Relaxed point defects in SnPRb (P63mc)

Each is one defect in a periodic cell, named by the atoms that it adds and removes. Nearby atoms may have rearranged, and its site needn't be the most stable one. Unless it was free, the lattice is the bulk crystal's, which may come from another functional.

P in place of one Rb atom (P19Rb17Sn18, charge -2), loosely relaxed in r2SCAN:
54
Lattice="12.1522 0 0 6.0761 10.5241 0 0 0 13.3224" pbc="T T T"
Sn 6.066 3.484 0.004
Sn 10.111 3.491 0.019
Sn 14.155 3.48 0.024
Sn 12.137 6.977 0.039
Sn 6.076 10.518 0.012
Sn 10.109 10.509 0.042
Sn 14.137 10.5 0.021
P 6.093 5.845 1.217
P 4.061 2.329 1.285
P 8.066 2.306 1.278
P 12.139 2.323 1.283
P 10.127 5.847 1.315
P 14.18 5.834 1.285
P 8.119 9.333 1.304
P 12.128 9.323 1.274
P 16.169 9.328 1.25
Rb 2.075 1.171 3.647
Rb 10.13 1.158 3.625
Rb 4.113 4.699 3.637
Rb 8.09 4.67 3.639
Rb 6.07 8.171 3.626
Rb 6.126 1.126 3.692
Rb 12.196 4.704 3.665
Rb 10.126 8.172 3.679
Rb 14.197 8.233 3.678
Sn 2.109 3.53 6.55
Sn 10.169 3.573 6.554
Sn 8.094 7.016 6.634
Sn 12.178 7.144 6.601
Sn 6.168 10.513 6.575
Sn 10.236 10.483 6.61
Sn 6.101 3.476 6.668
Sn 16.195 7.04 6.669
Sn 8.23 0.072 6.869
P 2.108 1.181 7.731
P 12.212 4.746 7.675
P 8.138 4.662 7.847
P 4.088 4.688 7.896
P 6.078 8.209 7.863
P 10.102 8.168 7.907
P 6.081 1.179 7.978
P 10.486 1.369 7.998
P 14.196 8.183 7.979
P 11.314 1.809 9.896
Rb 10.315 5.424 10.237
Rb 3.81 2.315 10.294
Rb 14.041 5.607 10.269
Rb 6.152 5.862 10.282
Rb 12.06 9.284 10.347
Rb 7.856 9.671 10.268
Rb 8.126 2.299 10.354
Rb 16.193 9.355 10.392
Sn 8.155 7.025 13.316
Sn 16.182 6.987 13.32

P in place of one Rb atom (P19Rb17Sn18, charge -4), loosely relaxed in r2SCAN:
54
Lattice="12.1522 0 0 6.0761 10.5241 0 0 0 13.3224" pbc="T T T"
Sn 12.14 6.97 0.025
Sn 16.152 6.992 0.001
Sn 10.104 10.498 0.021
Sn 14.115 10.501 0.005
P 12.096 2.319 1.196
P 6.089 5.852 1.218
P 16.137 9.335 1.232
P 4.036 2.311 1.281
P 8.031 2.287 1.278
P 10.137 5.829 1.293
P 14.164 5.848 1.322
P 8.12 9.344 1.297
P 12.113 9.315 1.253
Rb 4.114 4.692 3.629
Rb 6.076 1.106 3.714
Rb 10.075 1.131 3.655
Rb 1.987 1.168 3.659
Rb 8.13 4.64 3.677
Rb 12.152 4.645 3.714
Rb 6.051 8.234 3.666
Rb 10.136 8.16 3.67
Rb 14.176 8.225 3.681
Sn 2.121 3.52 6.545
Sn 12.2 7.116 6.534
Sn 10.153 10.501 6.526
Sn 6.095 3.481 6.649
Sn 8.084 7.001 6.628
Sn 8.172 0.037 6.69
Sn 12.069 0.137 6.75
Sn 10.189 3.326 6.728
Sn 16.199 7.025 6.669
P 12.211 4.735 7.593
P 2.09 1.183 7.704
P 6.049 1.134 7.832
P 8.126 4.659 7.848
P 10.111 8.17 7.84
P 4.097 4.678 7.893
P 6.082 8.195 7.865
P 14.182 8.176 7.893
P 10.796 1.543 8.648
Rb 8.156 2.252 10.238
Rb 10.346 5.412 10.18
Rb 13.991 5.527 10.197
Rb 12.095 9.295 10.247
Rb 7.891 9.656 10.221
Rb 3.727 2.299 10.257
Rb 6.135 5.85 10.294
Rb 16.202 9.436 10.302
P 11.891 2.145 10.403
Sn 10.063 3.458 13.235
Sn 18.199 10.519 13.236
Sn 6.045 3.469 13.321
Sn 14.14 3.502 13.315
Sn 8.161 7.032 13.321

P in place of one Rb atom (P19Rb17Sn18, charge +1, atomic moments summing to 0.5 μB), loosely relaxed in r2SCAN:
54
Lattice="12.1522 0 0 6.0761 10.5241 0 0 0 13.3224" pbc="T T T"
Sn 12.15 0.029 0.045
Sn 12.141 6.972 0.035
Sn 10.098 10.504 0.036
Sn 14.188 10.503 0.033
Sn 10.179 3.455 0.05
Sn 14.124 3.453 0.052
P 6.058 5.819 1.126
P 8.097 2.32 1.248
P 12.144 9.33 1.232
P 4.039 2.31 1.269
P 10.11 5.823 1.26
P 14.167 5.82 1.265
P 8.091 9.327 1.276
P 16.201 9.333 1.269
P 12.15 2.31 1.371
Rb 6.091 1.151 3.585
Rb 4.122 4.695 3.565
Rb 8.028 4.7 3.56
Rb 6.08 8.082 3.567
Rb 10.148 8.168 3.603
Rb 14.184 8.172 3.597
Rb 2.082 1.115 3.683
Rb 10.073 1.127 3.668
Rb 12.144 4.724 3.664
Sn 2.133 3.59 6.535
Sn 9.988 3.578 6.546
Sn 6.057 10.359 6.542
Sn 6.074 3.462 6.717
Sn 8.158 7.031 6.709
Sn 16.168 7.021 6.711
Sn 12.184 7.404 6.714
Sn 10.497 10.347 6.714
Sn 13.873 10.351 6.729
P 1.766 1.307 7.816
P 10.356 1.297 7.834
P 12.141 4.391 7.847
P 4.041 4.667 7.934
P 8.091 4.68 7.943
P 6.083 8.164 7.927
P 6.093 1.204 8.133
P 10.127 8.179 8.11
P 14.218 8.175 8.12
P 12.148 2.326 8.731
Rb 3.815 2.288 10.373
Rb 8.314 2.308 10.393
Rb 10.233 5.666 10.378
Rb 14.036 5.651 10.379
Rb 6.051 5.823 10.391
Rb 8.01 9.535 10.363
Rb 16.293 9.532 10.379
Rb 12.155 9.342 10.505
Sn 6.06 3.43 13.304
Sn 8.126 7.021 13.304
Sn 16.144 7.024 13.305

P in place of one Rb atom (P19Rb17Sn18, charge -1, atomic moments summing to 0.5 μB), loosely relaxed in r2SCAN:
54
Lattice="12.1522 0 0 6.0761 10.5241 0 0 0 13.3224" pbc="T T T"
Sn 0.008 0.01 0.039
Sn 10.13 3.485 0.033
Sn 14.139 3.477 0.019
Sn 12.137 6.988 0.03
Sn 10.12 10.507 0.033
Sn 14.181 10.519 0.034
P 6.059 5.838 1.175
P 4.054 2.329 1.258
P 8.081 2.321 1.289
P 12.146 2.323 1.317
P 10.122 5.842 1.298
P 14.178 5.842 1.258
P 8.116 9.32 1.281
P 12.152 9.334 1.255
P 16.195 9.34 1.279
Rb 2.091 1.134 3.638
Rb 4.077 4.685 3.629
Rb 8.042 4.705 3.591
Rb 6.085 8.132 3.622
Rb 6.085 1.147 3.656
Rb 10.117 1.148 3.683
Rb 12.197 4.69 3.656
Rb 10.181 8.158 3.707
Rb 14.184 8.17 3.668
Sn 10.053 3.596 6.509
Sn 2.103 3.426 6.596
Sn 6.191 10.461 6.55
Sn 10.249 10.457 6.627
Sn 6.075 3.479 6.679
Sn 8.124 7.015 6.674
Sn 16.196 7.013 6.707
Sn 12.212 7.053 6.811
Sn 14.075 10.426 6.764
P 2.102 1.101 7.766
P 10.368 1.312 7.782
P 4.056 4.652 7.915
P 8.099 4.668 7.896
P 6.09 8.193 7.898
P 6.063 1.175 7.995
P 12.138 4.257 7.957
P 10.136 8.171 7.969
P 14.223 8.166 8.072
P 11.508 2.54 9.291
Rb 3.805 2.3 10.317
Rb 8.245 2.331 10.311
Rb 10.21 5.657 10.323
Rb 14.056 5.658 10.323
Rb 6.065 5.845 10.323
Rb 8.007 9.524 10.312
Rb 16.334 9.626 10.309
Rb 12.132 9.341 10.406
Sn 6.078 3.461 13.304
Sn 8.133 7.008 13.313
Sn 16.166 7.038 13.298

P in place of one Rb atom (P19Rb17Sn18, charge -3, atomic moments summing to 0.5 μB), loosely relaxed in r2SCAN:
54
Lattice="12.1522 0 0 6.0761 10.5241 0 0 0 13.3224" pbc="T T T"
Sn 14.145 3.48 0.036
Sn 8.163 7.03 0
Sn 12.139 6.979 0.05
Sn 10.108 10.504 0.04
Sn 14.136 10.501 0.026
P 6.087 5.844 1.205
P 4.062 2.32 1.289
P 8.062 2.304 1.288
P 12.122 2.318 1.274
P 10.13 5.845 1.322
P 14.179 5.841 1.304
P 8.117 9.337 1.306
P 12.127 9.325 1.28
P 16.162 9.329 1.266
Rb 4.119 4.692 3.647
Rb 6.072 8.178 3.649
Rb 6.13 1.116 3.726
Rb 2.059 1.167 3.656
Rb 10.127 1.159 3.656
Rb 8.097 4.668 3.658
Rb 12.182 4.699 3.681
Rb 10.116 8.167 3.697
Rb 14.183 8.236 3.717
Sn 0.09 0.028 6.542
Sn 10.195 3.548 6.539
Sn 2.096 3.525 6.553
Sn 8.09 7.01 6.635
Sn 12.179 7.11 6.58
Sn 10.195 10.498 6.588
Sn 6.105 3.477 6.69
Sn 16.2 7.033 6.687
Sn 8.205 0.056 6.871
P 2.085 1.181 7.709
P 12.205 4.729 7.661
P 6.065 1.158 7.946
P 4.093 4.683 7.898
P 8.142 4.654 7.852
P 6.074 8.219 7.856
P 10.103 8.167 7.888
P 14.183 8.165 7.954
P 10.594 1.427 8.133
P 11.427 1.885 9.998
Rb 10.326 5.405 10.219
Rb 14.027 5.582 10.234
Rb 7.847 9.684 10.235
Rb 3.781 2.307 10.258
Rb 8.149 2.282 10.298
Rb 6.148 5.867 10.271
Rb 12.078 9.288 10.303
Rb 16.192 9.392 10.328
Sn 6.065 3.471 13.319
Sn 10.096 3.49 13.319
Sn 16.168 6.998 13.319
Sn 18.218 10.513 13.311

Rb in place of one P atom (P17Rb19Sn18, charge +2), loosely relaxed in r2SCAN:
54
Lattice="12.1522 0 0 6.0761 10.5241 0 0 0 13.3224" pbc="T T T"
Sn 6.018 3.484 0.048
Sn 8.075 7.033 0.073
Sn 16.188 7.028 0.064
P 12.158 9.376 1.184
P 3.913 2.335 1.307
P 8.196 2.351 1.261
P 6.055 5.828 1.293
P 10.128 5.844 1.303
P 14.128 5.777 1.279
P 8.064 9.41 1.325
P 16.246 9.447 1.3
Rb 12.194 2.133 1.38
Rb 6.081 1.184 3.611
Rb 10.148 8.219 3.639
Rb 14.181 8.196 3.623
Rb 4.064 4.696 3.713
Rb 8.075 4.697 3.704
Rb 6.07 8.151 3.711
Rb 9.963 1.106 3.933
Rb 12.138 4.845 3.872
Rb 2.188 1.076 3.953
Sn 6.082 3.497 6.647
Sn 8.123 7.035 6.636
Sn 16.192 7.031 6.635
Sn 10.116 3.533 6.666
Sn 14.186 3.53 6.661
Sn 12.16 7.062 6.66
Sn 6.073 10.512 6.659
Sn 10.191 10.506 6.674
Sn 14.136 10.508 6.672
P 2.038 1.172 7.841
P 6.087 1.168 7.909
P 10.118 1.179 7.854
P 4.061 4.693 7.868
P 8.091 4.701 7.875
P 12.155 4.696 7.86
P 6.08 8.176 7.869
P 10.151 8.195 7.889
P 14.167 8.195 7.889
Rb 4.071 2.293 10.187
Rb 8.062 2.318 10.216
Rb 12.149 2.341 10.234
Rb 10.135 5.9 10.2
Rb 14.158 5.898 10.197
Rb 8.163 9.332 10.167
Rb 16.141 9.34 10.171
Rb 6.06 5.845 10.349
Rb 12.147 9.352 10.338
Sn 2.585 3.839 13.049
Sn 6.088 9.679 13.028
Sn 9.597 3.862 13.095
Sn 4 0.016 13.305
Sn 8.145 0.022 13.29
Sn 12.137 6.992 13.3

Rb in place of one P atom (P17Rb19Sn18, charge -2), relaxed in r2SCAN:
54
Lattice="12.1522 0 0 6.0761 10.5241 0 0 0 13.3224" pbc="T T T"
Sn 3.916 0.06 0.044
Sn 6.136 3.48 0.044
Sn 12.134 6.867 0.032
Sn 16.198 7.059 0.045
Sn 8.196 0.049 0.075
Sn 8.135 7.028 0.074
Rb 12.339 2.526 1.037
P 12.13 9.34 1.132
P 6.09 5.85 1.214
P 3.838 2.3 1.33
P 10.184 5.721 1.309
P 14.032 5.678 1.311
P 8.03 9.429 1.309
P 8.227 2.324 1.375
P 16.248 9.417 1.364
Rb 6.053 1.16 3.479
Rb 4.061 4.681 3.548
Rb 10.125 8.172 3.465
Rb 14.157 8.157 3.479
Rb 8.075 4.699 3.608
Rb 6.084 8.129 3.614
Rb 10.08 1.118 3.817
Rb 2.104 1.062 3.863
Rb 12.127 4.807 3.894
Sn 6.062 3.504 6.634
Sn 16.184 7.016 6.64
Sn 10.16 10.492 6.65
Sn 14.16 10.515 6.622
Sn 2.052 3.516 6.671
Sn 10.092 3.524 6.67
Sn 8.125 7.038 6.654
Sn 12.138 7.081 6.654
Sn 6.069 10.493 6.672
P 6.086 1.144 7.885
P 2.031 1.16 7.88
P 10.118 1.169 7.882
P 4.07 4.693 7.914
P 8.064 4.7 7.902
P 12.148 4.694 7.87
P 6.068 8.154 7.908
P 10.146 8.207 7.943
P 14.155 8.218 7.897
Rb 4.104 2.264 10.245
Rb 8.044 2.289 10.247
Rb 10.107 5.881 10.283
Rb 14.151 5.926 10.253
Rb 8.121 9.327 10.3
Rb 16.141 9.351 10.266
Rb 12.149 2.338 10.433
Rb 12.145 9.354 10.548
Rb 6.049 5.844 10.62
Sn 2.893 3.992 12.901
Sn 9.398 3.867 12.979
Sn 6.035 9.769 13.013

Rb in place of one P atom (P17Rb19Sn18, charge +1, atomic moments summing to 0.5 μB), loosely relaxed in r2SCAN:
54
Lattice="12.1522 0 0 6.0761 10.5241 0 0 0 13.3224" pbc="T T T"
Sn 12.139 6.976 0.005
Sn 6.056 3.461 0.066
Sn 8.119 7.016 0.062
Sn 16.161 7.03 0.07
P 12.159 9.386 1.18
Rb 12.144 2.139 1.308
P 3.908 2.328 1.3
P 8.216 2.349 1.278
P 6.065 5.836 1.254
P 10.173 5.816 1.329
P 14.092 5.769 1.314
P 8.068 9.411 1.306
P 16.246 9.435 1.286
Rb 6.08 1.199 3.583
Rb 10.155 8.217 3.599
Rb 14.174 8.196 3.593
Rb 4.069 4.699 3.666
Rb 8.08 4.704 3.666
Rb 6.077 8.155 3.667
Rb 2.181 1.074 3.925
Rb 9.959 1.09 3.917
Rb 12.139 4.812 3.887
Sn 6.079 3.502 6.643
Sn 8.125 7.039 6.632
Sn 16.192 7.032 6.635
Sn 12.161 7.059 6.649
Sn 2.05 3.531 6.665
Sn 10.104 3.529 6.67
Sn 6.074 10.516 6.66
Sn 10.187 10.515 6.667
Sn 14.131 10.511 6.672
P 2.038 1.175 7.856
P 6.082 1.172 7.917
P 10.115 1.175 7.866
P 4.071 4.701 7.887
P 8.082 4.71 7.884
P 12.155 4.69 7.864
P 6.082 8.176 7.874
P 10.158 8.202 7.888
P 14.162 8.196 7.894
Rb 4.071 2.306 10.223
Rb 8.059 2.327 10.234
Rb 10.139 5.908 10.208
Rb 14.152 5.901 10.218
Rb 8.174 9.332 10.185
Rb 16.135 9.334 10.191
Rb 12.14 2.33 10.292
Rb 6.069 5.861 10.427
Rb 12.148 9.354 10.379
Sn 6.093 9.661 12.982
Sn 2.56 3.847 13.058
Sn 9.564 3.891 13.051
Sn 3.987 0.023 13.312
Sn 8.158 0.034 13.302

Rb in place of one P atom (P17Rb19Sn18, charge -1, atomic moments summing to 0.5 μB), loosely relaxed in r2SCAN:
54
Lattice="12.1522 0 0 6.0761 10.5241 0 0 0 13.3224" pbc="T T T"
Sn 8.173 0.032 0.036
Sn 3.927 0.054 0.025
Sn 12.139 6.885 0.021
Sn 6.178 3.466 0.072
Sn 8.136 7.03 0.061
Sn 16.233 7.104 0.067
Rb 12.259 2.461 1.095
P 12.128 9.347 1.138
P 6.098 5.849 1.233
P 3.841 2.312 1.328
P 8.236 2.316 1.333
P 10.194 5.727 1.305
P 14.031 5.688 1.334
P 8.033 9.432 1.302
P 16.237 9.434 1.34
Rb 6.05 1.165 3.506
Rb 10.125 8.174 3.482
Rb 14.149 8.159 3.51
Rb 4.065 4.691 3.592
Rb 8.083 4.697 3.619
Rb 6.083 8.139 3.627
Rb 10.052 1.106 3.843
Rb 2.116 1.065 3.881
Rb 12.121 4.808 3.921
Sn 6.065 3.504 6.639
Sn 8.126 7.036 6.647
Sn 16.183 7.018 6.642
Sn 14.156 10.513 6.642
Sn 2.054 3.518 6.681
Sn 10.091 3.515 6.673
Sn 12.139 7.082 6.665
Sn 6.071 10.496 6.676
Sn 10.164 10.495 6.656
P 6.084 1.149 7.886
P 2.033 1.16 7.879
P 10.119 1.167 7.882
P 4.071 4.694 7.915
P 8.07 4.701 7.894
P 12.146 4.691 7.867
P 6.074 8.155 7.895
P 10.142 8.208 7.932
P 14.156 8.215 7.899
Rb 4.105 2.267 10.235
Rb 8.049 2.288 10.234
Rb 14.144 5.925 10.232
Rb 16.148 9.338 10.244
Rb 10.114 5.893 10.255
Rb 8.125 9.321 10.275
Rb 12.136 2.329 10.375
Rb 12.141 9.354 10.498
Rb 6.076 5.84 10.567
Sn 9.426 3.888 12.966
Sn 2.818 3.973 12.982
Sn 6.05 9.761 12.994

Rb in place of one Sn atom (P18Rb19Sn17, charge -1), loosely relaxed in r2SCAN:
54
Lattice="12.1522 0 0 6.0761 10.5241 0 0 0 13.3224" pbc="T T T"
Sn 10.222 3.49 0.04
Sn 14.084 3.481 0.013
Sn 8.135 7.105 0.04
Sn 16.173 7.119 0.043
Sn 14.249 10.448 0.037
Sn 10.064 10.459 0.005
P 4.041 2.332 1.166
P 8.111 2.33 1.189
P 10.116 5.836 1.194
P 14.188 5.826 1.164
P 6.076 5.862 1.194
P 12.143 9.369 1.156
P 12.164 2.512 1.39
P 8.262 9.285 1.38
P 16.024 9.258 1.44
Rb 6.084 1.161 3.55
Rb 2.042 1.175 3.578
Rb 10.15 1.175 3.588
Rb 4.056 4.678 3.555
Rb 8.11 4.676 3.57
Rb 6.099 8.21 3.578
Rb 12.16 4.79 3.656
Rb 10.224 8.129 3.65
Rb 14.058 8.111 3.679
Sn 0.01 0.012 6.653
Sn 4.074 0.028 6.667
Sn 8.09 0.035 6.657
Sn 2.054 3.523 6.667
Sn 6.079 3.513 6.687
Sn 10.111 3.527 6.667
Sn 4.072 6.997 6.655
Sn 8.102 7.001 6.663
Sn 12.149 7.02 6.66
P 2.034 1.182 7.922
P 10.132 1.183 7.916
P 8.099 4.685 7.948
P 12.156 4.701 7.895
P 6.083 8.195 7.915
P 10.142 8.188 7.889
P 14.175 8.188 7.866
P 6.084 1.181 7.954
P 4.06 4.689 7.951
Rb 12.149 2.458 10.204
Rb 8.203 9.29 10.202
Rb 16.086 9.289 10.169
Rb 4.044 2.339 10.408
Rb 8.109 2.334 10.411
Rb 10.112 5.835 10.375
Rb 14.178 5.85 10.373
Rb 6.073 5.858 10.41
Rb 12.158 9.346 10.366
Rb 18.17 10.486 12.794
Sn 6.082 3.515 13.303
Sn 12.142 7.003 13.305

P in place of one Sn atom (P39Rb38Sn37, charge +1), relaxed in r2SCAN:
114
Lattice="-4.0507 -7.0161 13.3224 -10.1269 -3.508 -13.3224 2.0254 -17.5402 0" pbc="T T T"
P -8.105 -21.054 -13.147
P -8.106 -18.984 -12.175
Rb -8.106 -16.487 -9.712
Rb -10.116 -12.912 -9.679
Rb -8.098 -9.395 -9.661
Rb -6.045 -19.864 -9.604
Rb -10.135 -5.888 -9.603
Sn -8.097 -21.043 -6.662
Sn -10.121 -17.536 -6.662
Sn -6.082 -17.529 -6.665
Sn -8.11 -14.044 -6.663
Sn -4.045 -14.025 -6.68
Sn -10.131 -10.532 -6.663
Sn -6.068 -10.539 -6.679
Sn -8.084 -7.019 -6.666
Sn -6.052 -3.506 -6.65
P -8.095 -23.388 -5.443
P -10.125 -19.88 -5.429
P -6.065 -19.872 -5.432
P -8.103 -16.373 -5.413
P -4.048 -16.367 -5.442
P -10.13 -12.86 -5.411
P -6.075 -12.871 -5.434
P -12.153 -9.364 -5.413
P -8.088 -9.363 -5.441
P -4.054 -9.353 -5.438
P -6.069 -5.844 -5.417
P -4.027 -2.329 -5.409
Rb -2.055 -15.177 -3.068
Rb -10.096 -8.17 -3.069
Rb -10.117 -22.227 -3.02
Rb -6.075 -22.204 -3.024
Rb -8.099 -18.717 -3.01
Rb -4.041 -18.7 -3.026
Rb -10.142 -15.198 -3.02
Rb -6.082 -15.201 -3.021
Rb -12.192 -11.676 -2.975
Rb -8.105 -11.689 -3.024
Rb -4.061 -11.691 -3.033
Rb -6.067 -8.181 -3.021
Rb -2.024 -8.198 -3.027
Rb -4.036 -4.673 -3.021
Sn -10.099 -24.639 -0.033
Sn -12.155 -21.09 -0.017
Sn -8.106 -21.071 -0.006
Sn -4.022 -21.034 -0.021
Sn -10.148 -17.535 -0.004
Sn -6.06 -17.538 -0.007
Sn -1.977 -17.478 -0.033
Sn -0.037 -14.112 -0.035
Sn -12.235 -14.028 -0.034
Sn -8.137 -14.018 -0.019
Sn -4.077 -14.033 -0.006
Sn -2.041 -10.565 -0.004
Sn -10.185 -10.46 -0.034
Sn -6.107 -10.503 -0.006
Sn -8.094 -7.001 -0.006
Sn -4.018 -7.01 -0.005
Sn 0.005 -7.042 -0.003
Sn -1.946 -3.502 -0.032
P 0.225 -18.583 1.147
P -12.391 -11.563 1.147
P -10.151 -22.298 1.219
P -6.059 -22.201 1.231
P -12.152 -18.746 1.233
P -8.106 -18.714 1.229
P -3.98 -18.698 1.219
P -10.184 -15.153 1.221
P -6.11 -15.197 1.229
P 0.011 -11.773 1.22
P -8.183 -11.675 1.218
P -4.09 -11.701 1.239
P -6.069 -8.16 1.235
P -2.013 -8.217 1.238
P -4.001 -4.63 1.221
P -2.045 -15.197 1.257
P -10.119 -8.181 1.258
P -0.001 -4.699 1.258
Rb -10.122 -19.929 3.632
Rb -6.044 -19.852 3.636
Rb -1.931 -19.828 3.613
Rb -8.145 -16.361 3.63
Rb -6.134 -12.855 3.64
Rb -10.23 -12.806 3.613
Rb -6.045 -5.812 3.641
Rb -8.078 -23.368 3.659
Rb -4.084 -16.365 3.656
Rb -0.041 -16.357 3.716
Rb -2.057 -12.842 3.662
Rb -4.056 -9.355 3.65
Rb -8.072 -9.344 3.658
Rb -2.034 -5.883 3.661
Sn -6.08 -17.527 6.642
Sn -8.119 -14.031 6.639
Sn -4.053 -14.034 6.642
Sn -6.063 -24.555 6.656
Sn -0.016 -21.059 6.672
Sn -4.032 -21.043 6.657
Sn -2.029 -17.563 6.674
Sn -6.068 -10.523 6.664
Sn -2.026 -10.512 6.666
Sn -4.054 -7.021 6.668
P -4.046 -23.38 7.905
P -6.07 -19.866 7.875
P -2.023 -19.895 7.931
P -4.05 -16.371 7.89
P -6.083 -12.875 7.879
P -2.024 -12.865 7.884
P -4.049 -9.354 7.916
Rb -4.058 -18.717 10.302
Rb -2.021 -15.213 10.297
Rb -4.054 -11.732 10.257
Rb -6.03 -8.155 10.347
Rb -2.026 -22.274 10.357

Sn in place of one Rb atom (P38Rb37Sn39, charge +1), relaxed in r2SCAN:
114
Lattice="-4.0507 -7.0161 13.3224 -10.1269 -3.508 -13.3224 2.0254 -17.5402 0" pbc="T T T"
P -8.105 -18.711 -12.092
Rb -6.078 -19.881 -9.713
Rb -8.101 -16.368 -9.717
Rb -10.13 -12.87 -9.671
Rb -8.1 -9.357 -9.68
Rb -10.137 -5.878 -9.713
Sn -8.099 -21.11 -6.72
Sn -10.182 -17.5 -6.721
Sn -6.015 -17.497 -6.726
Sn -10.12 -24.55 -6.645
Sn -8.101 -14.042 -6.556
Sn -4.052 -14.031 -6.639
Sn -10.11 -10.518 -6.645
Sn -6.081 -10.517 -6.641
Sn -8.1 -7.004 -6.644
Sn -6.089 -3.498 -6.563
P -8.097 -23.375 -5.392
P -10.014 -19.81 -5.433
P -6.189 -19.8 -5.43
P -8.096 -16.501 -5.426
P -4.054 -16.368 -5.39
P -10.124 -12.868 -5.384
P -6.076 -12.867 -5.38
P -12.144 -9.355 -5.411
P -4.048 -9.35 -5.399
P -8.094 -9.341 -5.398
P -6.079 -5.832 -5.383
P -4.055 -2.331 -5.395
Sn -8.108 -18.707 -3.725
Rb -10.087 -22.127 -2.955
Rb -6.112 -22.126 -2.954
Rb -12.061 -18.712 -2.953
Rb -4.138 -18.712 -2.956
Rb -2.03 -15.201 -2.985
Rb -12.152 -11.7 -2.984
Rb -8.105 -11.679 -2.971
Rb -4.059 -11.693 -2.971
Rb -10.129 -8.176 -2.986
Rb -6.075 -8.169 -2.973
Rb -2.018 -8.184 -2.974
Rb -4.036 -4.676 -2.974
Rb -10.074 -15.275 -2.95
Rb -6.129 -15.271 -2.948
Sn -10.126 -24.546 -0.005
Sn -12.167 -21.054 0.013
Sn -4.034 -21.051 0.009
Sn -8.103 -20.995 -0.015
Sn -10.087 -17.566 0.002
Sn -6.128 -17.572 -0.006
Sn -2.043 -17.546 -0.004
Sn -12.148 -14.044 -0.002
Sn -8.107 -14.017 0.022
Sn -4.069 -14.04 -0.003
Sn -0.012 -14.036 0.003
Sn -10.132 -10.525 0.005
Sn -6.094 -10.516 0.007
Sn -2.037 -10.527 0.006
Sn -8.104 -7.005 -0.006
Sn -4.051 -7.019 0.02
Sn 0.004 -7.032 0.002
Sn -2.025 -3.518 0.003
Sn -0.004 -0.009 0.002
P -10.125 -22.207 1.228
P -6.077 -22.202 1.222
P -12.146 -18.718 1.242
P -4.067 -18.713 1.238
P -0.013 -18.715 1.236
P -10.126 -15.208 1.243
P -6.089 -15.216 1.236
P -2.043 -15.208 1.238
P -12.157 -11.703 1.241
P -4.072 -11.696 1.235
P -0.017 -11.7 1.248
P -10.13 -8.18 1.235
P 0.001 -4.694 1.236
P -8.11 -18.715 1.286
P -8.113 -11.682 1.262
P -6.09 -8.18 1.25
P -2.024 -8.194 1.252
P -4.044 -4.681 1.257
Rb -8.08 -23.365 3.602
Rb -2.028 -19.873 3.648
Rb -4.055 -16.375 3.645
Rb -0.006 -16.371 3.611
Rb -6.085 -12.873 3.643
Rb -2.062 -12.849 3.614
Rb -4.064 -9.357 3.647
Rb -6.081 -5.835 3.647
Rb -10.142 -19.893 3.669
Rb -6.072 -19.882 3.659
Rb -8.105 -16.365 3.667
Rb -10.135 -12.868 3.653
Rb -8.116 -9.342 3.66
Rb -2.023 -5.855 3.655
Sn -6.076 -24.542 6.678
Sn -4.055 -21.032 6.679
Sn -6.07 -17.541 6.683
Sn -8.095 -14.024 6.681
Sn -4.042 -14.032 6.68
Sn -6.074 -10.533 6.671
Sn -2.026 -10.521 6.675
Sn -4.049 -7.014 6.669
Sn -2.018 -17.534 6.759
P -4.044 -23.374 7.916
P -6.08 -19.874 7.926
P -2.012 -19.872 7.943
P -4.037 -16.364 7.944
P -6.067 -12.863 7.921
P -2.016 -12.859 7.929
P -4.052 -9.352 7.917
Rb -2.014 -22.213 10.342
Rb -4.042 -11.692 10.338
Rb -6.087 -8.177 10.338
Rb -4.06 -18.712 10.354
